Relaxed surfaces of Pb4Sn2SbAsO13 (C2)

Miller indices refer to the conventional cell with roughly a = 10.5 Å, b = 10.5 Å, c = 10.5 Å, beta = 90.2°. A slab's termination, or an adsorbate's site, needn't be the most stable one. Unless it was free, the lattice is the bulk crystal's, which may come from another functional.

A (110) slab (4 As, 52 O, 16 Pb, 4 Sb and 8 Sn atoms), relaxed in r2SCAN with the first 38 atoms held:
84
Lattice="7.401 0 0 0.019 10.4889 0 0 0 30.0882" pbc="T T F"
O 7.063 7.845 11.609
O 0.347 5.217 11.673
O 3.277 5.276 11.722
O 4.081 7.823 11.678
Pb 3.684 1.215 13.248
Pb 7.402 1.209 13.172
O 5.538 2.572 13.201
O 1.939 3.121 13.222
O 5.493 5.75 13.208
Sb 3.705 6.549 13.173
Sn 7.388 6.554 13.163
O 1.902 7.308 13.266
O 5.518 9.887 13.317
O 0.399 5.153 14.602
O 3.287 5.212 14.609
O 4.16 7.941 14.611
O 6.902 7.952 14.624
Sb 1.848 3.877 15.026
Pb 1.933 9.21 15.015
As 5.591 9.168 15.041
Pb 5.58 3.904 15.071
O 0.351 2.605 15.402
O 6.926 10.364 15.419
O 3.285 2.481 15.477
O 4.176 10.455 15.488
O 5.526 8.475 16.719
O 1.989 0.535 16.833
O 5.394 1.94 16.84
O 1.887 4.672 16.815
Sn 7.366 1.244 16.877
As 3.714 1.25 16.906
Pb 3.754 6.514 16.905
Pb 7.372 6.551 16.916
O 1.886 7.85 16.866
O 4.092 0.052 18.238
O 3.301 2.465 18.219
O 0.286 2.577 18.384
O 7.083 10.449 18.392
O 4.445 8.837 7.089
O 7.241 8.174 7.236
Pb 2.211 9.646 7.419
As 5.934 9.052 7.799
O 6.338 0.231 7.878
O 3.314 1.281 8.057
Pb 0.183 6.466 9.232
O 1.397 0.072 9.35
O 1.95 4.844 9.396
O 2.015 7.79 9.382
O 5.766 8.465 9.413
Sn 7.173 1.135 9.509
O 5.427 2.198 9.496
Pb 3.656 6.271 9.461
As 3.892 1.408 9.587
O 4.054 10.439 10.5
O 0.316 2.649 10.744
O 3.209 2.418 10.807
O 6.732 0.166 11.167
Sn 1.828 3.932 11.198
Pb 1.801 9.161 11.158
Pb 5.709 3.996 11.283
Sn 5.543 9.111 11.342
Pb 5.577 3.679 18.702
Sn 1.832 3.823 18.679
Sn 5.576 9.201 18.766
Pb 1.781 9.251 18.77
O 0.361 5.175 19.128
O 3.326 5.209 19.089
O 4.104 7.795 19.129
O 7.091 7.854 19.16
Sb 3.638 6.466 20.504
Pb 3.735 1.003 20.568
O 1.925 3.109 20.553
Sn 0.09 6.479 20.584
O 5.476 10.064 20.606
O 5.408 2.574 20.687
O 1.939 7.412 20.681
Pb 7.289 1.195 20.874
O 5.503 6.18 21.038
O 3.248 5.264 21.974
O 0.457 5.374 22.214
Sb 1.704 3.852 22.31
O 0.192 2.728 22.702
Pb 5.252 3.975 22.708
O 3.125 3.006 23.227

A (001) slab (4 As, 52 O, 16 Pb, 4 Sb and 8 Sn atoms), relaxed in r2SCAN with the first 28 atoms held:
84
Lattice="10.461 0 0 0 10.4721 0 0 0 24.9089" pbc="T T F"
Sb 3.93 1.347 11.12
Pb 9.218 1.343 11.111
Pb 1.306 3.911 11.148
Sn 6.551 3.984 11.114
Pb 3.988 6.579 11.111
Sb 9.161 6.583 11.12
Pb 6.536 9.147 11.148
Sn 1.32 9.22 11.114
O 2.693 0.057 11.919
O 7.923 5.293 11.919
O 3.208 2.674 12.396
O 8.439 7.91 12.396
O 5.244 0.626 12.454
O 7.279 2.674 12.513
O 5.244 4.781 12.454
O 0.013 5.862 12.454
O 2.049 7.91 12.513
O 0.013 10.017 12.454
O 7.795 0.057 12.99
O 2.564 5.293 12.99
Pb 1.27 1.343 13.798
Sb 6.558 1.347 13.789
Pb 9.182 3.911 13.761
Sn 3.937 3.984 13.794
Sb 1.327 6.583 13.789
Pb 6.5 6.579 13.798
Pb 3.952 9.147 13.761
Sn 9.167 9.22 13.794
O 8.776 2.345 6.776
O 1.147 3.009 7.011
O 0.23 0.166 7.157
O 6.398 4.216 7.289
As 9.995 3.211 7.524
O 9.441 4.849 7.503
O 3.062 0.022 7.739
Pb 6.874 2.029 7.856
O 4.935 8.319 8.197
Sn 1.397 1.171 8.34
Pb 9.334 9.42 8.308
Pb 4.189 4.034 8.515
Sn 7.573 5.182 8.528
Pb 0.953 6.39 8.612
As 3.838 9.387 8.744
O 10.301 2.52 9.08
O 8.007 6.876 9.512
O 7.766 3.43 9.587
O 2.638 2.042 9.736
O 5.726 5.295 9.73
O 2.654 8.505 9.673
O 0.497 0.036 9.822
O 2.612 5.299 9.896
O 4.668 10.375 9.928
O 10.121 5.268 10.012
O 7.927 10.456 9.955
O 5.174 2.637 10.289
O 0.008 7.862 10.294
O 5.25 2.626 14.615
O 0.083 7.873 14.62
O 5.598 0.032 14.897
O 2.645 0.063 15.013
O 0.589 5.139 14.981
O 7.792 5.22 14.954
O 4.76 5.272 15.086
O 9.993 0.059 15.179
O 2.603 3.269 15.236
O 2.619 7.278 15.173
O 7.952 8.666 15.322
O 7.711 1.64 15.397
O 5.417 7.756 15.829
As 1.42 4.151 16.165
Pb 4.304 1.154 16.297
Pb 1.068 9.27 16.394
Sn 8.145 10.418 16.381
Pb 6.384 4.184 16.601
Sn 3.861 6.407 16.569
O 0.323 3.083 16.712
Pb 8.844 7.265 17.053
O 2.195 5.258 17.17
As 5.723 8.447 17.384
O 6.278 10.085 17.405
O 9.32 9.452 17.62
O 5.028 5.402 17.752
O 4.111 8.245 17.897
O 6.942 7.581 18.133

A (11-1) slab (4 As, 52 O, 16 Pb, 4 Sb and 8 Sn atoms), relaxed in r2SCAN with the first 34 atoms held:
84
Lattice="7.401 0 0 0.0268 12.8262 0 0 0 26.5102" pbc="T T F"
O 1.923 3.65 11.036
O 7.068 12.619 11.03
O 5.522 3.19 11.336
O 1.871 9.616 11.284
Sn 5.55 11.746 12.016
Pb 1.845 11.803 12.024
Pb 7.386 2.06 12.099
Sb 1.833 5.309 12.074
Pb 5.565 5.357 12.095
Pb 3.738 8.547 12.086
Pb 7.356 8.583 12.075
Pb 3.668 2.109 12.157
O 7.055 10.838 13.045
O 0.336 4.486 13.114
O 1.871 6.991 13.076
O 4.073 10.859 13.114
O 3.269 4.429 13.248
O 5.483 0.665 13.262
O 0.339 8.728 14.614
O 3.269 8.804 14.62
O 6.891 2.267 14.704
O 4.141 2.381 14.708
O 5.378 4.774 14.673
O 1.894 11.355 14.709
Pb 1.899 1.091 15.039
As 5.556 1.073 15.085
As 3.698 4.248 15.124
Sn 7.351 4.226 15.104
Sn 1.827 7.424 15.089
Pb 5.58 7.41 15.074
Sb 3.697 10.681 15.07
Sn 7.38 10.68 15.059
O 4.152 12.649 15.442
O 6.894 12.665 15.446
O 5.051 9.373 7.663
O 3.921 11.745 8.057
O 1.936 6.977 8.234
O 7.199 10.99 8.348
O 0.367 4.55 8.395
Pb 2.688 9.762 8.428
O 3.343 4.545 8.461
O 5.487 0.757 8.807
Pb 5.605 3.157 8.753
O 0.392 1.976 8.884
O 5.511 5.991 8.886
Sn 0.102 6.453 8.941
As 6.099 9.761 8.869
O 3.312 1.88 8.995
Sn 1.838 3.341 9.042
Sn 7.375 0.022 9.104
Sb 3.602 6.394 9.083
As 3.73 0.164 9.151
O 7.19 8.455 9.194
O 1.965 12.476 9.512
O 3.875 8.18 9.668
O 5.568 10.212 10.456
O 4.103 12.671 10.847
O 0.467 6.126 10.882
O 3.342 5.923 10.952
O 1.948 3.628 15.409
O 3.298 6.016 15.442
O 5.489 10.034 15.505
O 0.276 6.198 15.558
O 5.5 1.385 16.803
O 4.04 3.994 16.849
O 0.389 10.345 16.998
O 3.267 10.51 16.973
O 6.902 4.186 17.078
O 1.937 7.853 17.093
O 1.878 1.076 17.278
O 5.589 7.601 17.333
Sn 5.559 2.994 17.975
Pb 0.123 6.601 18.11
Pb 2.003 3.256 18.209
Sb 1.862 9.721 18.224
Pb 5.797 9.771 18.233
Pb 7.367 0.125 18.251
Pb 3.644 6.808 18.291
Pb 3.65 12.764 18.273
O 7.137 2.238 18.984
O 3.993 2.407 19.044
O 0.357 8.77 19.081
O 3.353 8.825 19.119
O 1.866 11.453 19.094
